Relaxed structures: Pnma Pd3B(001) on Cmcm HfGe2(010)

2 cells of Pd3B(001) on 6 of HfGe2(010), with [010] along [100]; the film is strained by +2.3% and −0.6% in the plane and −0.7% along its normal. The learned potential PET-MAD placed the film on the substrate, for up to three pairs of terminations. DFT then relaxed up to 6 Å on each side of the interface, with the rest of the substrate held and the rest of the film rigid, and the same atoms of each slab alone.

The interface (20 B, 48 Ge, 24 Hf and 60 Pd atoms), relaxed in r2SCAN+rVV10:
152
Lattice="0 7.5595 0 -11.1984 0 0 0 0 38.4" pbc="T T F"
Ge -8.396 0.011 6.738
Ge -4.663 0.011 6.738
Ge -0.93 0.011 6.738
Ge -10.266 1.896 6.719
Ge -6.533 1.896 6.719
Ge -2.8 1.896 6.719
Ge -8.396 3.79 6.738
Ge -4.663 3.79 6.738
Ge -0.93 3.79 6.738
Ge -10.266 5.676 6.719
Ge -6.533 5.676 6.719
Ge -2.8 5.676 6.719
Hf -8.399 1.889 9.027
Hf -4.666 1.889 9.027
Hf -0.933 1.889 9.027
Hf -8.399 5.669 9.027
Hf -4.666 5.669 9.027
Hf -0.933 5.669 9.027
Ge -10.265 3.778 9.388
Ge -6.532 3.778 9.388
Ge -2.8 3.778 9.388
Ge -10.265 7.558 9.388
Ge -6.532 7.558 9.388
Ge -2.8 7.558 9.388
Ge -8.399 0 11.282
Ge -4.666 0 11.282
Ge -0.933 0 11.282
Ge -8.399 3.78 11.282
Ge -4.666 3.78 11.282
Ge -0.933 3.78 11.282
Hf -10.265 1.89 11.978
Hf -6.532 1.89 11.978
Hf -2.8 1.89 11.978
Hf -10.265 5.67 11.978
Hf -6.532 5.67 11.978
Hf -2.8 5.67 11.978
Ge -10.265 0 14.127
Ge -6.532 0 14.127
Ge -2.8 0 14.127
Ge -8.399 1.89 14.135
Ge -4.666 1.89 14.135
Ge -0.933 1.89 14.135
Ge -10.265 3.78 14.127
Ge -6.532 3.78 14.127
Ge -2.8 3.78 14.127
Ge -8.399 5.67 14.135
Ge -4.666 5.67 14.135
Ge -0.933 5.67 14.135
Hf -8.428 0.033 16.316
Hf -0.931 0.032 16.28
Hf -8.414 3.729 16.322
Hf -0.927 3.734 16.278
Hf -4.656 3.795 16.265
Hf -4.658 7.542 16.255
Ge -6.552 5.656 16.827
Ge -2.707 5.689 16.999
Ge -10.365 5.686 17.104
Ge -10.357 1.862 17.211
Ge -6.418 1.922 17.195
Ge -2.825 1.853 17.164
Ge -8.384 5.642 18.636
Ge -4.672 5.625 18.63
Ge -8.377 1.873 18.823
Hf -2.822 3.755 19.071
Hf -6.453 7.494 19.167
Hf -2.953 0.023 19.269
Hf -10.303 3.824 19.32
Hf -6.481 3.797 19.429
Ge -0.941 1.879 19.476
Ge -1.011 5.708 19.518
Hf -10.184 7.518 19.544
Ge -4.73 1.814 20.032
B -4.396 3.879 20.99
Pd -8.359 5.425 21.145
Pd -8.354 2.607 21.277
Pd -1.204 0.165 21.408
Pd -2.889 5.324 21.431
Pd -2.745 2.559 21.548
Pd -7.008 0.322 21.564
B -9.786 3.985 21.732
Pd -5.634 5.428 21.743
Pd -0.052 2.589 22.047
Pd -0.062 5.34 21.959
Pd -4.112 0.22 22.116
Pd -9.68 0.19 22.203
Pd -5.71 2.716 22.222
B -7.159 4.255 22.679
B -1.644 4.071 22.754
B -5.909 0.18 23.361
B -0.33 0.158 23.388
Pd -9.108 3.915 23.703
Pd -7.529 6.312 23.744
Pd -3.592 3.92 23.769
Pd -1.937 6.321 23.817
Pd -7.626 1.501 23.924
Pd -1.968 1.472 23.891
Pd -10.351 6.321 24.507
Pd -4.756 6.33 24.462
Pd -10.374 1.504 24.559
Pd -4.77 1.491 24.567
Pd -0.745 3.913 24.63
Pd -6.369 3.936 24.653
B -8.743 0.064 25.098
B -3.16 0.087 25.084
B -4.41 3.946 25.733
B -10.011 3.957 25.729
Pd -6.801 0.134 26.14
Pd -1.203 0.137 26.165
Pd -2.782 2.59 26.245
Pd -8.385 5.302 26.214
Pd -2.795 5.303 26.232
Pd -8.409 2.6 26.27
Pd -11.181 2.585 26.945
Pd -5.581 2.585 26.945
Pd -11.183 5.294 26.945
Pd -5.584 5.294 26.945
Pd -9.617 0.159 27.031
Pd -4.018 0.159 27.031
B -7.199 3.94 27.451
B -1.599 3.94 27.451
B -5.96 0.161 28.114
B -0.36 0.161 28.114
Pd -7.562 1.517 28.63
Pd -1.963 1.517 28.63
Pd -9.153 3.938 28.571
Pd -3.554 3.938 28.571
Pd -7.565 6.364 28.629
Pd -1.966 6.364 28.629
Pd -10.346 1.506 29.328
Pd -4.747 1.506 29.328
Pd -10.35 6.373 29.326
Pd -4.75 6.373 29.326
Pd -6.336 3.94 29.422
Pd -0.737 3.94 29.422
B -8.689 0.158 29.925
B -3.09 0.158 29.925
B -9.939 3.936 30.55
B -4.34 3.936 30.55
Pd -6.815 0.159 30.942
Pd -1.216 0.159 30.942
Pd -8.379 2.551 31.111
Pd -2.78 2.551 31.111
Pd -8.382 5.324 31.108
Pd -2.783 5.324 31.108
B -6.999 3.94 31.601
B -1.4 3.94 31.601
Pd -9.629 0.158 31.727
Pd -4.03 0.158 31.727
Pd -11.125 2.547 31.718
Pd -5.526 2.547 31.718
Pd -11.126 5.33 31.714
Pd -5.527 5.33 31.714

The strained slab of Pnma Pd3B(001) alone (20 B and 60 Pd atoms), relaxed in r2SCAN+rVV10:
80
Lattice="0 7.5595 0 -11.1984 0 0 0 0 24" pbc="T T F"
Pd -6.853 0.147 6.898
Pd -1.253 0.148 6.898
Pd -8.354 2.53 6.88
Pd -2.755 2.53 6.88
Pd -8.355 5.324 6.88
Pd -2.756 5.324 6.879
B -9.824 3.926 6.967
B -4.225 3.926 6.968
Pd -5.603 2.541 7.503
Pd -0.005 2.542 7.504
Pd -5.604 5.311 7.502
Pd -0.004 5.312 7.501
Pd -9.618 0.147 7.678
Pd -4.019 0.146 7.678
B -7.182 3.927 8.027
B -1.582 3.928 8.027
B -5.906 0.147 8.687
B -0.306 0.147 8.687
Pd -9.172 3.925 9.166
Pd -3.573 3.925 9.166
Pd -7.583 1.493 9.277
Pd -1.984 1.493 9.278
Pd -7.581 6.359 9.277
Pd -1.981 6.358 9.277
Pd -10.397 1.504 9.967
Pd -4.798 1.504 9.967
Pd -6.393 3.926 10.015
Pd -0.794 3.926 10.015
Pd -10.395 6.346 9.965
Pd -4.796 6.346 9.965
B -8.778 0.146 10.485
B -3.179 0.145 10.485
B -10.046 3.927 11.119
B -4.447 3.927 11.12
Pd -6.826 0.147 11.582
Pd -1.226 0.147 11.582
Pd -8.406 2.578 11.647
Pd -2.807 2.578 11.648
Pd -8.407 5.276 11.648
Pd -2.808 5.276 11.648
Pd -9.64 0.146 12.44
Pd -4.041 0.146 12.44
Pd -5.605 2.572 12.354
Pd -0.006 2.572 12.354
Pd -5.607 5.282 12.353
Pd -0.008 5.282 12.353
B -7.222 3.927 12.86
B -1.623 3.927 12.86
B -5.983 0.148 13.523
B -0.384 0.148 13.523
Pd -7.585 1.505 14.038
Pd -1.986 1.505 14.038
Pd -9.177 3.926 13.98
Pd -3.578 3.926 13.98
Pd -7.588 6.351 14.038
Pd -1.989 6.351 14.038
Pd -10.369 1.493 14.737
Pd -4.77 1.493 14.737
Pd -10.373 6.361 14.735
Pd -4.774 6.361 14.735
Pd -6.359 3.927 14.831
Pd -0.76 3.927 14.831
B -8.712 0.145 15.334
B -3.113 0.145 15.334
B -9.962 3.924 15.959
B -4.363 3.924 15.959
Pd -6.838 0.147 16.351
Pd -1.239 0.147 16.351
Pd -8.402 2.539 16.52
Pd -2.803 2.539 16.52
Pd -8.405 5.312 16.517
Pd -2.806 5.312 16.517
B -7.022 3.928 17.01
B -1.423 3.928 17.01
Pd -9.653 0.146 17.136
Pd -4.053 0.146 17.136
Pd -11.148 2.535 17.127
Pd -5.549 2.535 17.127
Pd -11.149 5.318 17.123
Pd -5.55 5.318 17.123

The interface (20 B, 48 Ge, 24 Hf and 60 Pd atoms), relaxed in r2SCAN+rVV10:
152
Lattice="0 7.5595 0 -11.1984 0 0 0 0 38.4" pbc="T T F"
Ge -10.265 1.887 6.815
Ge -6.532 1.887 6.815
Ge -2.8 1.887 6.815
Ge -10.265 5.667 6.815
Ge -6.532 5.667 6.815
Ge -2.8 5.667 6.815
Hf -8.402 3.778 6.975
Hf -4.669 3.778 6.975
Hf -0.936 3.778 6.975
Hf -8.402 7.557 6.975
Hf -4.669 7.557 6.975
Hf -0.936 7.557 6.975
Ge -8.4 1.887 8.945
Ge -4.667 1.887 8.945
Ge -0.935 1.887 8.945
Ge -8.4 5.667 8.945
Ge -4.667 5.667 8.945
Ge -0.935 5.667 8.945
Hf -10.265 3.775 9.669
Hf -6.532 3.775 9.669
Hf -2.799 3.775 9.669
Hf -10.265 7.555 9.669
Hf -6.532 7.555 9.669
Hf -2.799 7.555 9.669
Ge -8.399 0 11.807
Ge -4.666 0 11.807
Ge -0.933 0 11.807
Ge -10.265 1.89 11.798
Ge -6.532 1.89 11.798
Ge -2.8 1.89 11.798
Ge -8.399 3.78 11.807
Ge -4.666 3.78 11.807
Ge -0.933 3.78 11.807
Ge -10.265 5.67 11.798
Ge -6.532 5.67 11.798
Ge -2.8 5.67 11.798
Hf -8.399 1.89 13.956
Hf -4.666 1.89 13.956
Hf -0.933 1.89 13.956
Hf -8.399 5.67 13.956
Hf -4.666 5.67 13.956
Hf -0.933 5.67 13.956
Ge -10.265 0 14.652
Ge -6.532 0 14.652
Ge -2.8 0 14.652
Ge -10.265 3.78 14.652
Ge -6.532 3.78 14.652
Ge -2.8 3.78 14.652
Ge -4.672 3.802 16.425
Ge -0.912 3.78 16.448
Ge -8.433 0.015 16.473
Ge -0.901 0.01 16.494
Ge -8.413 3.788 16.47
Ge -4.666 7.557 16.462
Hf -6.518 1.879 17.041
Hf -2.801 5.698 17.047
Hf -2.816 1.882 17.065
Hf -6.55 5.707 17.105
Hf -10.245 5.658 17.241
Hf -10.273 1.904 17.27
Ge -6.382 3.814 19.133
Ge -2.937 3.798 19.073
Ge -8.319 1.967 19.22
Ge -1.01 5.596 19.219
Ge -6.52 0.045 19.253
Ge -4.684 1.864 19.314
Ge -0.993 1.928 19.316
Ge -2.793 7.53 19.399
Ge -10.271 3.805 19.478
Ge -8.352 5.683 19.534
Ge -4.591 5.706 19.519
Ge -10.268 7.519 19.717
Pd -1.803 3.825 21.217
Pd -7.615 3.835 21.251
Pd -7.59 1.071 21.406
Pd -6.146 6.262 21.376
Pd -1.886 1.109 21.489
Pd -0.524 6.319 21.482
Pd -4.79 1.132 21.809
B -3.331 2.552 21.848
B -9.019 2.451 21.897
Pd -4.884 3.842 21.867
Pd -3.355 6.221 21.877
Pd -10.374 3.907 21.989
Pd -8.906 6.26 22.028
Pd -10.423 1.071 22.125
B -6.319 2.424 22.674
B -0.729 2.608 22.782
B -5.036 6.247 23.232
B -10.643 6.246 23.367
Pd -6.612 0.068 23.806
Pd -8.204 2.483 23.78
Pd -2.633 2.491 23.785
Pd -6.698 4.915 23.773
Pd -1.079 4.863 23.794
Pd -1.09 0.023 23.909
Pd -3.859 0.051 24.404
Pd -3.885 4.906 24.419
Pd -9.428 0.026 24.516
Pd -9.459 4.886 24.492
Pd -11.021 2.453 24.629
Pd -5.421 2.486 24.567
B -7.821 6.249 25.039
B -2.285 6.215 25.048
B -9.081 2.468 25.789
B -3.514 2.466 25.763
Pd -5.887 6.241 26.108
Pd -0.306 6.224 26.133
Pd -7.466 1.106 26.224
Pd -1.908 1.115 26.237
Pd -7.469 3.832 26.216
Pd -1.904 3.839 26.223
Pd -10.279 1.111 26.914
Pd -4.68 1.111 26.914
Pd -10.281 3.821 26.914
Pd -4.682 3.821 26.914
Pd -8.715 6.245 27
Pd -3.116 6.245 27
B -6.297 2.467 27.421
B -0.698 2.467 27.421
B -10.657 6.247 28.084
B -5.058 6.247 28.084
Pd -8.252 2.465 28.54
Pd -2.652 2.465 28.54
Pd -6.66 0.044 28.599
Pd -1.061 0.044 28.599
Pd -6.663 4.89 28.598
Pd -1.064 4.89 28.598
Pd -9.444 0.032 29.297
Pd -3.845 0.032 29.297
Pd -9.448 4.9 29.295
Pd -3.849 4.9 29.295
Pd -11.033 2.467 29.392
Pd -5.434 2.467 29.392
B -7.787 6.244 29.895
B -2.188 6.244 29.895
B -9.037 2.463 30.519
B -3.438 2.463 30.519
Pd -5.913 6.245 30.911
Pd -0.314 6.245 30.911
Pd -7.477 1.078 31.081
Pd -1.878 1.078 31.081
Pd -7.48 3.851 31.078
Pd -1.881 3.851 31.078
B -6.097 2.467 31.57
B -0.498 2.467 31.57
Pd -10.223 1.074 31.687
Pd -4.624 1.074 31.687
Pd -10.224 3.857 31.684
Pd -4.625 3.857 31.684
Pd -8.728 6.245 31.696
Pd -3.128 6.245 31.696
